Relaxed structures from a DFT study of these cases:
- a single W adatom on θ-TaN(0001), with a full layer of NH in the places of the next N
- a 2-atom W cluster on θ-TaN(0001), with a full layer of NH in the places of the next N
- a 3-atom W cluster on θ-TaN(0001), with a full layer of NH in the places of the next N
- a 4-atom W cluster on θ-TaN(0001), with a full layer of NH in the places of the next N
- a 5-atom W cluster on θ-TaN(0001), with a full layer of NH in the places of the next N
- a 6-atom W cluster on θ-TaN(0001), with a full layer of NH in the places of the next N

They can include metastable forms and reference structures, such as a clean host or a free molecule. Learned potentials proposed many of the starting structures, and made any amorphous part.

A slab (H12N48Ta48W2), relaxed in PBEsol with the first 36 atoms held:
110
Lattice="10.1499 0 0 -5.0749 8.79 0 0 0 29.4" pbc="T T F"
Ta 0 0 2
Ta 5.075 0 2
Ta 2.537 1.465 2
Ta 7.612 1.465 2
Ta 0 2.93 2
Ta 5.075 2.93 2
Ta -2.538 4.395 2
Ta 2.537 4.395 2
Ta 0 5.86 2
Ta 5.075 5.86 2
Ta -2.538 7.325 2
Ta 2.537 7.325 2
N 3.383 0 3.44
N 8.458 0 3.44
N 0.846 1.465 3.44
N 5.921 1.465 3.44
N -1.692 2.93 3.44
N 3.383 2.93 3.44
N 0.846 4.395 3.44
N 5.921 4.395 3.44
N -1.692 5.86 3.44
N 3.383 5.86 3.44
N -4.229 7.325 3.44
N 0.846 7.325 3.44
Ta 0 0 4.88
Ta 5.075 0 4.88
Ta 2.537 1.465 4.88
Ta 7.612 1.465 4.88
Ta 0 2.93 4.88
Ta 5.075 2.93 4.88
Ta -2.538 4.395 4.88
Ta 2.537 4.395 4.88
Ta 0 5.86 4.88
Ta 5.075 5.86 4.88
Ta -2.538 7.325 4.88
Ta 2.537 7.325 4.88
N 3.382 -0.001 6.307
N 8.458 0.003 6.309
N 0.845 1.467 6.31
N 5.922 1.466 6.31
N -1.693 2.931 6.313
N 3.384 2.929 6.31
N 0.845 4.394 6.309
N 5.922 4.394 6.312
N -1.694 5.859 6.311
N 3.386 5.858 6.308
N -4.23 7.325 6.31
N 0.845 7.324 6.307
Ta 2.539 7.326 7.75
Ta -0.002 8.786 7.745
Ta -0.001 0.005 7.758
Ta 2.537 1.465 7.753
Ta 7.61 1.467 7.766
Ta -0.002 2.933 7.762
Ta 5.076 2.925 7.761
Ta 2.54 4.396 7.758
Ta 7.612 4.393 7.766
Ta -0.002 5.857 7.754
Ta 5.078 5.859 7.759
Ta -2.539 7.322 7.755
N 0.851 7.319 9.132
N -1.687 8.783 9.145
N 8.455 0.017 9.161
N 0.848 1.475 9.159
N 5.914 1.451 9.167
N 3.393 2.934 9.163
N 8.444 2.926 9.184
N 0.847 4.406 9.164
N 5.923 4.38 9.18
N -1.694 5.856 9.163
N 3.392 5.863 9.155
N -4.223 7.328 9.165
Ta -0.001 0.019 10.608
Ta 2.534 1.471 10.611
Ta -0.007 2.942 10.626
Ta 5.082 2.924 10.628
Ta 2.548 4.401 10.615
Ta 7.611 4.39 10.642
Ta 0.004 5.858 10.617
Ta 5.087 5.852 10.622
Ta -2.56 7.313 10.623
Ta 2.569 7.329 10.596
Ta -0.019 8.765 10.592
Ta 7.598 1.47 10.652
N 0.834 1.479 11.842
N 0.859 4.397 11.846
N 3.4 5.857 11.839
N 0.93 7.244 11.819
N 5.892 7.34 11.85
N 3.282 0.09 11.89
N -1.684 2.934 11.879
N 3.383 2.931 11.852
N 5.919 4.388 11.877
N 3.395 8.786 11.871
N 5.905 1.29 12.07
N -1.619 6.007 12.079
H 5.312 1.986 12.594
H -2.036 5.255 12.675
H 0.889 1.453 12.86
H 3.29 2.917 12.869
H 8.474 2.86 12.897
H 5.827 4.415 12.894
H 0.856 4.454 12.865
H 3.341 5.914 12.857
H 5.864 7.371 12.872
H 3.556 8.752 12.881
W -1.386 7.745 13.302
W 0.857 8.376 13.305
H 1.696 7.644 14.687
H -2.04 8.312 14.817

A slab (H12N48Ta48W2, net moment 5.9 μB), relaxed in r2SCAN+rVV10 with the first 36 atoms held:
110
Lattice="10.1499 0 0 -5.0749 8.79 0 0 0 29.4" pbc="T T F"
Ta 0 0 2
Ta 5.075 0 2
Ta 2.537 1.465 2
Ta 7.612 1.465 2
Ta 0 2.93 2
Ta 5.075 2.93 2
Ta -2.538 4.395 2
Ta 2.537 4.395 2
Ta 0 5.86 2
Ta 5.075 5.86 2
Ta -2.538 7.325 2
Ta 2.537 7.325 2
N 3.383 0 3.44
N 8.458 0 3.44
N 0.846 1.465 3.44
N 5.921 1.465 3.44
N -1.692 2.93 3.44
N 3.383 2.93 3.44
N 0.846 4.395 3.44
N 5.921 4.395 3.44
N -1.692 5.86 3.44
N 3.383 5.86 3.44
N -4.229 7.325 3.44
N 0.846 7.325 3.44
Ta 0 0 4.88
Ta 5.075 0 4.88
Ta 2.537 1.465 4.88
Ta 7.612 1.465 4.88
Ta 0 2.93 4.88
Ta 5.075 2.93 4.88
Ta -2.538 4.395 4.88
Ta 2.537 4.395 4.88
Ta 0 5.86 4.88
Ta 5.075 5.86 4.88
Ta -2.538 7.325 4.88
Ta 2.537 7.325 4.88
N 3.383 0.001 6.313
N 0.843 1.469 6.32
N 5.924 1.466 6.314
N -1.688 2.931 6.323
N 3.381 2.935 6.32
N 0.846 4.395 6.325
N 5.923 4.396 6.319
N -1.691 5.857 6.319
N 3.381 5.857 6.323
N 0.848 7.322 6.319
N 5.918 7.323 6.314
N 3.382 8.789 6.319
Ta 0 -0.001 7.763
Ta 5.077 0 7.755
Ta 2.535 1.47 7.762
Ta 7.616 1.466 7.768
Ta 0.001 2.934 7.785
Ta 5.075 2.93 7.763
Ta -2.535 4.392 7.773
Ta 2.533 4.396 7.785
Ta 0.001 5.858 7.769
Ta 5.072 5.857 7.768
Ta -2.539 7.323 7.755
Ta 2.538 7.321 7.773
N 3.378 0.008 9.168
N 0.84 1.469 9.183
N 5.927 1.458 9.169
N -1.678 2.931 9.198
N 3.383 2.937 9.182
N 0.839 4.406 9.234
N 5.936 4.398 9.187
N 3.376 5.849 9.198
N -1.695 5.855 9.177
N 0.851 7.325 9.177
N 5.923 7.316 9.169
N 3.373 8.778 9.188
Ta 5.061 0.021 10.607
Ta 2.545 1.452 10.628
Ta 7.629 1.452 10.638
Ta 5.096 2.92 10.622
Ta 5.077 5.839 10.638
Ta -0.053 5.951 10.623
Ta -2.549 7.348 10.607
Ta 5.073 8.767 10.622
Ta 0.028 2.883 10.697
Ta 2.565 4.348 10.697
Ta 7.591 4.386 10.67
Ta 2.556 7.338 10.671
N 3.382 0.002 11.86
N 8.479 0.007 11.889
N 0.855 1.384 11.876
N 5.932 1.465 11.873
N 3.449 2.881 11.876
N 5.905 4.381 11.888
N 5.915 7.315 11.873
N -1.683 2.913 12.037
N 3.393 5.843 12.037
N -1.791 5.914 12.046
N 0.847 7.438 12.048
N 1.138 3.892 12.382
H -2.205 6.486 12.799
H 0.564 8.08 12.804
H 3.365 0.031 12.872
H 0.805 1.292 12.883
H 5.878 1.5 12.885
H 8.081 2.455 12.865
H 3.555 2.88 12.883
H 5.91 4.364 12.901
H 3.988 5.944 12.863
H -4.239 7.381 12.885
H 3.415 8.788 12.901
H 1.551 3.177 12.989
W -0.689 4.6 12.955
W 1.437 5.827 12.956

A slab (H12N48Ta48W2, net moment 1.1 μB), relaxed in RPBE with the first 36 atoms held:
110
Lattice="10.1499 0 0 -5.0749 8.79 0 0 0 29.4" pbc="T T F"
Ta 0 0 2
Ta 5.075 0 2
Ta 2.537 1.465 2
Ta 7.612 1.465 2
Ta 0 2.93 2
Ta 5.075 2.93 2
Ta -2.538 4.395 2
Ta 2.537 4.395 2
Ta 0 5.86 2
Ta 5.075 5.86 2
Ta -2.538 7.325 2
Ta 2.537 7.325 2
N 3.383 0 3.44
N 8.458 0 3.44
N 0.846 1.465 3.44
N 5.921 1.465 3.44
N -1.692 2.93 3.44
N 3.383 2.93 3.44
N 0.846 4.395 3.44
N 5.921 4.395 3.44
N -1.692 5.86 3.44
N 3.383 5.86 3.44
N -4.229 7.325 3.44
N 0.846 7.325 3.44
Ta 0 0 4.88
Ta 5.075 0 4.88
Ta 2.537 1.465 4.88
Ta 7.612 1.465 4.88
Ta 0 2.93 4.88
Ta 5.075 2.93 4.88
Ta -2.538 4.395 4.88
Ta 2.537 4.395 4.88
Ta 0 5.86 4.88
Ta 5.075 5.86 4.88
Ta -2.538 7.325 4.88
Ta 2.537 7.325 4.88
N 3.383 0.001 6.334
N 0.843 1.469 6.342
N 5.923 1.465 6.336
N -1.689 2.931 6.344
N 3.381 2.935 6.341
N 0.846 4.395 6.345
N 5.922 4.395 6.34
N -1.69 5.857 6.341
N 3.381 5.857 6.344
N 0.847 7.322 6.341
N 5.919 7.323 6.336
N 3.382 8.789 6.34
Ta 0 0 7.807
Ta 5.078 0 7.799
Ta 2.535 1.469 7.806
Ta 7.617 1.466 7.812
Ta 0.001 2.934 7.829
Ta 5.075 2.929 7.807
Ta -2.535 4.393 7.817
Ta 2.533 4.396 7.829
Ta 0.001 5.858 7.811
Ta 5.071 5.857 7.812
Ta -2.539 7.322 7.799
Ta 2.538 7.321 7.817
N 3.38 0.006 9.236
N 5.928 1.458 9.235
N -1.693 5.854 9.237
N 0.852 7.322 9.237
N 5.923 7.315 9.235
N 0.839 1.471 9.251
N -1.677 2.932 9.263
N 3.381 2.939 9.251
N 0.838 4.407 9.295
N 5.935 4.4 9.254
N 3.373 5.848 9.263
N 3.371 8.78 9.254
Ta 5.065 0.01 10.697
Ta 2.544 1.453 10.713
Ta 7.63 1.454 10.724
Ta 5.093 2.92 10.706
Ta 5.075 5.839 10.724
Ta -0.037 5.923 10.712
Ta -2.541 7.339 10.697
Ta 5.074 8.769 10.706
Ta 0.027 2.897 10.797
Ta 2.552 4.355 10.797
Ta 7.6 4.39 10.761
Ta 2.548 7.333 10.761
N 3.379 0.007 11.96
N 8.481 0.006 11.994
N 0.857 1.383 11.983
N 5.932 1.468 11.976
N 3.449 2.879 11.983
N 5.903 4.378 11.994
N 5.912 7.317 11.976
N -1.684 2.916 12.159
N 3.391 5.846 12.159
N -1.821 5.94 12.193
N 0.841 7.478 12.194
N 1.136 3.893 12.563
H 3.379 0.008 12.978
H 0.821 1.276 12.995
H 5.876 1.498 12.994
H 8.071 2.446 12.984
H 3.56 2.855 12.995
H 5.905 4.358 13.012
H 3.995 5.952 12.984
H -2.259 6.402 13.018
H -4.236 7.38 12.994
H 0.666 8.088 13.02
H 3.424 8.785 13.012
W -0.714 4.617 13.089
W 1.434 5.858 13.09
H 1.553 3.171 13.166

A slab (H12N48Ta48W2, net moment 6.9 μB), relaxed in r2SCAN+rVV10 with the first 36 atoms held:
110
Lattice="10.1499 0 0 -5.0749 8.79 0 0 0 29.4" pbc="T T F"
Ta 0 0 2
Ta 5.075 0 2
Ta 2.537 1.465 2
Ta 7.612 1.465 2
Ta 0 2.93 2
Ta 5.075 2.93 2
Ta -2.538 4.395 2
Ta 2.537 4.395 2
Ta 0 5.86 2
Ta 5.075 5.86 2
Ta -2.538 7.325 2
Ta 2.537 7.325 2
N 3.383 0 3.44
N 8.458 0 3.44
N 0.846 1.465 3.44
N 5.921 1.465 3.44
N -1.692 2.93 3.44
N 3.383 2.93 3.44
N 0.846 4.395 3.44
N 5.921 4.395 3.44
N -1.692 5.86 3.44
N 3.383 5.86 3.44
N -4.229 7.325 3.44
N 0.846 7.325 3.44
Ta 0 0 4.88
Ta 5.075 0 4.88
Ta 2.537 1.465 4.88
Ta 7.612 1.465 4.88
Ta 0 2.93 4.88
Ta 5.075 2.93 4.88
Ta -2.538 4.395 4.88
Ta 2.537 4.395 4.88
Ta 0 5.86 4.88
Ta 5.075 5.86 4.88
Ta -2.538 7.325 4.88
Ta 2.537 7.325 4.88
N 3.383 0 6.314
N 8.458 0.001 6.314
N 0.845 1.465 6.314
N 5.92 1.466 6.317
N -1.691 2.93 6.314
N 3.384 2.931 6.317
N 0.847 4.395 6.317
N 5.919 4.395 6.317
N -1.691 5.86 6.314
N 3.384 5.859 6.317
N 0.845 7.325 6.314
N 5.92 7.323 6.317
Ta 5.073 0.002 7.768
Ta 2.537 1.465 7.767
Ta 7.612 1.468 7.768
Ta 0.002 2.929 7.768
Ta 5.074 2.932 7.773
Ta -2.538 4.395 7.767
Ta 2.54 4.395 7.773
Ta 0.002 5.861 7.768
Ta 5.073 5.858 7.774
Ta -2.538 7.322 7.768
Ta 2.537 7.324 7.767
Ta 5.073 8.788 7.768
N 8.448 0.001 9.176
N 0.85 1.456 9.175
N 5.913 1.479 9.186
N -1.687 2.938 9.175
N 3.385 2.934 9.184
N 0.861 4.395 9.186
N 5.916 4.395 9.183
N -1.686 5.852 9.176
N 3.385 5.856 9.183
N 0.85 7.333 9.175
N 5.913 7.312 9.186
N -1.702 8.789 9.175
Ta 5.07 0.006 10.639
Ta 2.526 1.445 10.629
Ta 7.609 1.473 10.64
Ta 0.008 2.929 10.64
Ta -2.516 4.395 10.629
Ta 0.009 5.861 10.64
Ta -2.541 7.318 10.639
Ta 2.526 7.344 10.629
Ta 5.07 8.784 10.639
Ta 5.091 2.901 10.656
Ta 2.504 4.395 10.656
Ta 5.091 5.889 10.657
N 8.457 0.009 11.877
N 5.933 1.441 11.884
N 0.838 1.46 11.876
N -1.683 2.927 11.877
N 0.819 4.394 11.884
N -1.684 5.863 11.877
N -4.216 7.348 11.884
N 0.839 7.331 11.877
N -1.692 8.781 11.876
N 3.364 2.897 12.049
N 5.958 4.393 12.053
N 3.362 5.892 12.053
H 2.959 2.195 12.683
H 6.77 4.384 12.685
H 2.949 6.59 12.685
H 8.456 0.054 12.888
H 0.799 1.436 12.888
H 5.922 1.455 12.897
H -1.638 2.905 12.888
H 0.836 4.391 12.897
H -1.644 5.885 12.888
H -4.226 7.331 12.897
H 0.797 7.359 12.888
H -1.694 8.736 12.888
W 4.229 4.395 13.007
W 4.227 4.392 15.3

A slab (H12N48Ta48W2, net moment 2.8 μB), relaxed in RPBE with the first 36 atoms held:
110
Lattice="10.1499 0 0 -5.0749 8.79 0 0 0 29.4" pbc="T T F"
Ta 0 0 2
Ta 5.075 0 2
Ta 2.537 1.465 2
Ta 7.612 1.465 2
Ta 0 2.93 2
Ta 5.075 2.93 2
Ta -2.538 4.395 2
Ta 2.537 4.395 2
Ta 0 5.86 2
Ta 5.075 5.86 2
Ta -2.538 7.325 2
Ta 2.537 7.325 2
N 3.383 0 3.44
N 8.458 0 3.44
N 0.846 1.465 3.44
N 5.921 1.465 3.44
N -1.692 2.93 3.44
N 3.383 2.93 3.44
N 0.846 4.395 3.44
N 5.921 4.395 3.44
N -1.692 5.86 3.44
N 3.383 5.86 3.44
N -4.229 7.325 3.44
N 0.846 7.325 3.44
Ta 0 0 4.88
Ta 5.075 0 4.88
Ta 2.537 1.465 4.88
Ta 7.612 1.465 4.88
Ta 0 2.93 4.88
Ta 5.075 2.93 4.88
Ta -2.538 4.395 4.88
Ta 2.537 4.395 4.88
Ta 0 5.86 4.88
Ta 5.075 5.86 4.88
Ta -2.538 7.325 4.88
Ta 2.537 7.325 4.88
N 3.383 -0.001 6.336
N 8.458 0 6.336
N 0.845 1.465 6.336
N 5.92 1.467 6.339
N -1.691 2.93 6.336
N 3.384 2.931 6.339
N 0.848 4.395 6.339
N 5.919 4.395 6.339
N -1.691 5.86 6.336
N 3.384 5.859 6.339
N 0.845 7.325 6.336
N 5.919 7.323 6.339
Ta 5.072 0.002 7.811
Ta 2.537 1.465 7.811
Ta 7.612 1.468 7.811
Ta 0.003 2.929 7.811
Ta 5.073 2.933 7.819
Ta -2.538 4.395 7.811
Ta 2.54 4.395 7.819
Ta 0.003 5.861 7.811
Ta 5.073 5.857 7.819
Ta -2.538 7.322 7.811
Ta 2.537 7.325 7.811
Ta 5.073 8.788 7.811
N 8.448 0.001 9.24
N 0.85 1.456 9.24
N -1.686 2.938 9.24
N 3.385 2.934 9.249
N 5.916 4.395 9.249
N -1.686 5.852 9.24
N 3.385 5.856 9.249
N 0.85 7.334 9.24
N -1.702 8.789 9.24
N 5.912 1.48 9.253
N 0.863 4.395 9.253
N 5.912 7.31 9.253
Ta 5.069 0.008 10.725
Ta 2.527 1.447 10.715
Ta 7.608 1.474 10.725
Ta 0.009 2.929 10.725
Ta -2.517 4.395 10.715
Ta 0.009 5.861 10.725
Ta -2.541 7.316 10.725
Ta 2.527 7.343 10.715
Ta 5.069 8.782 10.725
Ta 5.088 2.906 10.752
Ta 2.51 4.395 10.752
Ta 5.088 5.883 10.752
N 8.456 0.01 11.984
N 5.934 1.442 11.995
N 0.838 1.458 11.984
N -1.682 2.927 11.984
N 0.819 4.395 11.995
N -1.682 5.863 11.984
N -4.216 7.348 11.995
N 0.838 7.332 11.984
N -1.694 8.78 11.984
N 3.364 2.897 12.178
N 5.958 4.395 12.178
N 3.364 5.893 12.178
H 2.952 2.183 12.802
H 6.783 4.395 12.803
H 2.952 6.606 12.803
H 8.453 0.058 13.001
H 0.798 1.431 13.001
H 5.929 1.45 13.012
H -1.639 2.905 13.001
H 0.829 4.395 13.012
H -1.639 5.885 13.001
H -4.221 7.34 13.012
H 0.798 7.359 13.001
H -1.697 8.732 13.001
W 4.229 4.395 13.174
W 4.229 4.395 15.487

A slab (H12N48Ta48W3, net moment 2.1 μB), relaxed in PBEsol with the first 36 atoms held:
111
Lattice="10.1499 0 0 -5.0749 8.79 0 0 0 29.4" pbc="T T F"
Ta 0 0 2
Ta 5.075 0 2
Ta 2.537 1.465 2
Ta 7.612 1.465 2
Ta 0 2.93 2
Ta 5.075 2.93 2
Ta -2.538 4.395 2
Ta 2.537 4.395 2
Ta 0 5.86 2
Ta 5.075 5.86 2
Ta -2.538 7.325 2
Ta 2.537 7.325 2
N 3.383 0 3.44
N 8.458 0 3.44
N 0.846 1.465 3.44
N 5.921 1.465 3.44
N -1.692 2.93 3.44
N 3.383 2.93 3.44
N 0.846 4.395 3.44
N 5.921 4.395 3.44
N -1.692 5.86 3.44
N 3.383 5.86 3.44
N -4.229 7.325 3.44
N 0.846 7.325 3.44
Ta 0 0 4.88
Ta 5.075 0 4.88
Ta 2.537 1.465 4.88
Ta 7.612 1.465 4.88
Ta 0 2.93 4.88
Ta 5.075 2.93 4.88
Ta -2.538 4.395 4.88
Ta 2.537 4.395 4.88
Ta 0 5.86 4.88
Ta 5.075 5.86 4.88
Ta -2.538 7.325 4.88
Ta 2.537 7.325 4.88
N 8.456 0 6.311
N 0.845 1.465 6.307
N 5.922 1.464 6.312
N 3.385 2.933 6.309
N 8.457 2.929 6.311
N 0.846 4.395 6.312
N 5.92 4.397 6.309
N -1.692 5.861 6.31
N 3.382 5.86 6.312
N -4.23 7.325 6.311
N 0.846 7.324 6.311
N -1.69 8.788 6.309
Ta 2.538 1.466 7.744
Ta 10.146 0.001 7.752
Ta 7.614 1.464 7.763
Ta -0.001 2.93 7.754
Ta 5.08 2.931 7.756
Ta -2.537 4.396 7.752
Ta 2.536 4.393 7.763
Ta -0.001 5.857 7.76
Ta 5.071 5.863 7.759
Ta -2.539 7.328 7.758
Ta 2.536 7.322 7.759
Ta 0.004 8.788 7.759
N 3.388 0.004 9.159
N 8.456 0.001 9.169
N 0.84 1.468 9.155
N 5.938 1.461 9.173
N -1.683 2.928 9.169
N 3.389 2.931 9.158
N 0.839 4.384 9.176
N 5.924 4.408 9.159
N -1.695 5.87 9.168
N 3.373 5.851 9.175
N 0.843 7.31 9.17
N 5.91 7.337 9.173
Ta 2.581 1.477 10.573
Ta 7.596 1.464 10.649
Ta -0.005 2.939 10.615
Ta 5.09 2.932 10.614
Ta 2.537 4.391 10.649
Ta 7.59 4.419 10.594
Ta -0.01 5.851 10.623
Ta 5.065 5.87 10.624
Ta -2.546 7.335 10.628
Ta 2.526 7.304 10.62
Ta 0.005 8.783 10.62
Ta 5.061 8.789 10.615
N 3.383 0 11.863
N 0.878 1.458 11.934
N 5.898 1.465 11.869
N 3.411 2.925 11.855
N 5.912 4.404 11.852
N -1.696 5.859 11.871
N 3.389 5.858 11.872
N -4.236 7.348 11.93
N 0.838 7.313 11.875
N 8.491 0.019 11.996
N 8.46 2.91 11.953
N 0.89 4.286 12.049
H 1.868 1.161 12.372
H -1.896 3.864 12.438
H 2.904 8.117 12.6
H 0.54 5.057 12.663
H 5.842 1.448 12.891
H 3.495 2.884 12.875
H 5.895 4.399 12.875
H 3.392 5.815 12.894
H -1.725 5.941 12.891
H 5.994 7.028 12.912
H 0.794 7.345 12.897
H -1.623 8.782 12.884
W -0.08 0.397 13.449
W 0.698 2.792 13.638
W 8.64 2.218 13.849

A slab (H12N48Ta48W3, net moment 1 μB), relaxed in PBEsol with the first 36 atoms held:
111
Lattice="10.1499 0 0 -5.0749 8.79 0 0 0 29.4" pbc="T T F"
Ta 0 0 2
Ta 5.075 0 2
Ta 2.537 1.465 2
Ta 7.612 1.465 2
Ta 0 2.93 2
Ta 5.075 2.93 2
Ta -2.538 4.395 2
Ta 2.537 4.395 2
Ta 0 5.86 2
Ta 5.075 5.86 2
Ta -2.538 7.325 2
Ta 2.537 7.325 2
N 3.383 0 3.44
N 8.458 0 3.44
N 0.846 1.465 3.44
N 5.921 1.465 3.44
N -1.692 2.93 3.44
N 3.383 2.93 3.44
N 0.846 4.395 3.44
N 5.921 4.395 3.44
N -1.692 5.86 3.44
N 3.383 5.86 3.44
N -4.229 7.325 3.44
N 0.846 7.325 3.44
Ta 0 0 4.88
Ta 5.075 0 4.88
Ta 2.537 1.465 4.88
Ta 7.612 1.465 4.88
Ta 0 2.93 4.88
Ta 5.075 2.93 4.88
Ta -2.538 4.395 4.88
Ta 2.537 4.395 4.88
Ta 0 5.86 4.88
Ta 5.075 5.86 4.88
Ta -2.538 7.325 4.88
Ta 2.537 7.325 4.88
N 3.382 0.004 6.314
N 0.85 1.465 6.312
N 5.917 1.466 6.313
N -1.691 2.93 6.306
N 3.383 2.93 6.318
N 0.851 4.395 6.312
N 5.917 4.395 6.313
N -1.692 5.863 6.306
N 3.382 5.856 6.314
N 0.845 7.326 6.311
N 5.92 7.324 6.311
N 3.383 8.788 6.306
Ta 7.612 1.464 7.745
Ta -2.538 4.396 7.745
Ta 5.071 0 7.759
Ta 2.542 1.468 7.772
Ta 0.005 2.93 7.751
Ta 5.069 2.93 7.763
Ta 2.541 4.392 7.772
Ta 0 5.861 7.751
Ta 5.071 5.859 7.759
Ta -2.539 7.328 7.755
Ta 2.536 7.322 7.755
Ta -5.074 8.789 7.751
N 3.377 0.005 9.178
N 8.451 0.002 9.151
N 0.855 1.46 9.166
N 5.916 1.46 9.16
N -1.681 2.93 9.151
N 3.387 2.93 9.2
N 0.855 4.4 9.166
N 5.916 4.4 9.16
N -1.699 5.858 9.151
N 3.377 5.856 9.178
N 0.84 7.342 9.169
N 5.915 7.309 9.169
Ta 7.641 1.463 10.588
Ta -0.014 2.93 10.606
Ta 5.205 2.93 10.628
Ta -2.509 4.397 10.588
Ta -0.014 5.871 10.601
Ta 5.077 5.885 10.64
Ta -2.552 7.324 10.613
Ta 2.523 7.326 10.612
Ta 0.002 8.765 10.64
Ta 5.06 8.779 10.6
Ta 2.491 1.467 10.666
Ta 2.491 4.393 10.667
N 0.771 1.429 11.847
N -1.685 2.93 11.838
N 0.771 4.432 11.847
N -1.694 5.866 11.852
N -4.229 7.344 11.859
N 0.847 7.307 11.859
N 3.381 8.785 11.851
N 5.974 1.423 11.974
N 5.974 4.437 11.974
N 3.365 5.873 12.016
N -1.71 8.777 12.016
N 2.787 2.93 12.316
H 6.751 1.363 12.661
H 6.752 4.497 12.661
H 3.063 6.537 12.75
H -2.012 8.112 12.75
H 8.525 0.028 12.871
H 0.761 1.35 12.865
H -1.618 2.93 12.856
H 1.956 2.93 12.931
H 0.761 4.509 12.866
H -1.624 5.833 12.871
H 0.808 7.324 12.879
H 5.884 7.327 12.88
W 4.253 1.637 12.958
W 4.253 4.223 12.958
W 4.639 2.93 14.921

A slab (H12N48Ta48W3), relaxed in PBEsol with the first 36 atoms held:
111
Lattice="10.1499 0 0 -5.0749 8.79 0 0 0 29.4" pbc="T T F"
Ta 0 0 2
Ta 5.075 0 2
Ta 2.537 1.465 2
Ta 7.612 1.465 2
Ta 0 2.93 2
Ta 5.075 2.93 2
Ta -2.538 4.395 2
Ta 2.537 4.395 2
Ta 0 5.86 2
Ta 5.075 5.86 2
Ta -2.538 7.325 2
Ta 2.537 7.325 2
N 3.383 0 3.44
N 8.458 0 3.44
N 0.846 1.465 3.44
N 5.921 1.465 3.44
N -1.692 2.93 3.44
N 3.383 2.93 3.44
N 0.846 4.395 3.44
N 5.921 4.395 3.44
N -1.692 5.86 3.44
N 3.383 5.86 3.44
N -4.229 7.325 3.44
N 0.846 7.325 3.44
Ta 0 0 4.88
Ta 5.075 0 4.88
Ta 2.537 1.465 4.88
Ta 7.612 1.465 4.88
Ta 0 2.93 4.88
Ta 5.075 2.93 4.88
Ta -2.538 4.395 4.88
Ta 2.537 4.395 4.88
Ta 0 5.86 4.88
Ta 5.075 5.86 4.88
Ta -2.538 7.325 4.88
Ta 2.537 7.325 4.88
N 3.384 0.001 6.31
N 8.458 0.001 6.311
N 0.845 1.464 6.312
N 5.92 1.466 6.313
N -1.691 2.93 6.311
N 3.384 2.929 6.311
N 0.846 4.394 6.311
N 5.92 4.394 6.311
N -1.691 5.86 6.31
N 3.383 5.86 6.31
N -4.23 7.326 6.311
N 0.846 7.326 6.31
Ta 5.073 5.86 7.749
Ta 5.074 0.001 7.758
Ta 10.146 0 7.761
Ta 2.537 1.462 7.758
Ta 7.611 1.467 7.76
Ta 0 2.929 7.758
Ta 5.072 2.93 7.762
Ta -2.538 4.396 7.755
Ta 2.541 4.392 7.755
Ta 0.004 5.859 7.758
Ta -2.539 7.323 7.754
Ta 2.54 7.328 7.753
N 3.385 5.861 9.137
N 8.459 0.008 9.168
N 0.841 1.451 9.177
N 5.916 1.479 9.178
N -1.698 2.941 9.169
N 3.384 2.922 9.169
N 0.86 4.388 9.169
N 5.915 4.394 9.168
N -1.689 5.858 9.167
N 0.855 7.33 9.167
N 5.915 7.328 9.165
N -1.696 8.778 9.166
Ta 0.007 0.029 10.644
Ta 5.077 -0.001 10.625
Ta 2.53 1.447 10.615
Ta 7.605 1.481 10.624
Ta 0.001 2.931 10.625
Ta 5.081 2.904 10.645
Ta -2.525 4.391 10.612
Ta 2.521 4.367 10.626
Ta 0.002 5.858 10.615
Ta 5.092 5.864 10.6
Ta -2.519 7.329 10.608
Ta 2.515 7.342 10.613
N 3.325 5.871 11.835
N 5.926 1.447 11.873
N 0.858 1.486 11.87
N -1.689 2.936 11.863
N 0.827 4.398 11.857
N -1.695 5.861 11.861
N 0.826 7.316 11.852
N -1.687 8.788 11.86
N 8.446 0.001 12.021
N 3.369 2.935 11.979
N 5.899 4.388 11.992
N -4.224 7.336 11.979
H 6.706 4.529 12.64
H -3.433 7.206 12.649
H 8.027 0.651 12.714
H 3.003 2.307 12.715
H 0.818 1.467 12.89
H 5.866 1.487 12.892
H -1.645 2.973 12.882
H 0.882 4.417 12.877
H -1.557 5.862 12.873
H 0.888 7.296 12.872
H -1.648 8.752 12.88
W 4.226 7.161 13.029
W 4.219 4.556 13.131
H 4.246 3.837 14.777
W 4.355 5.911 15.022
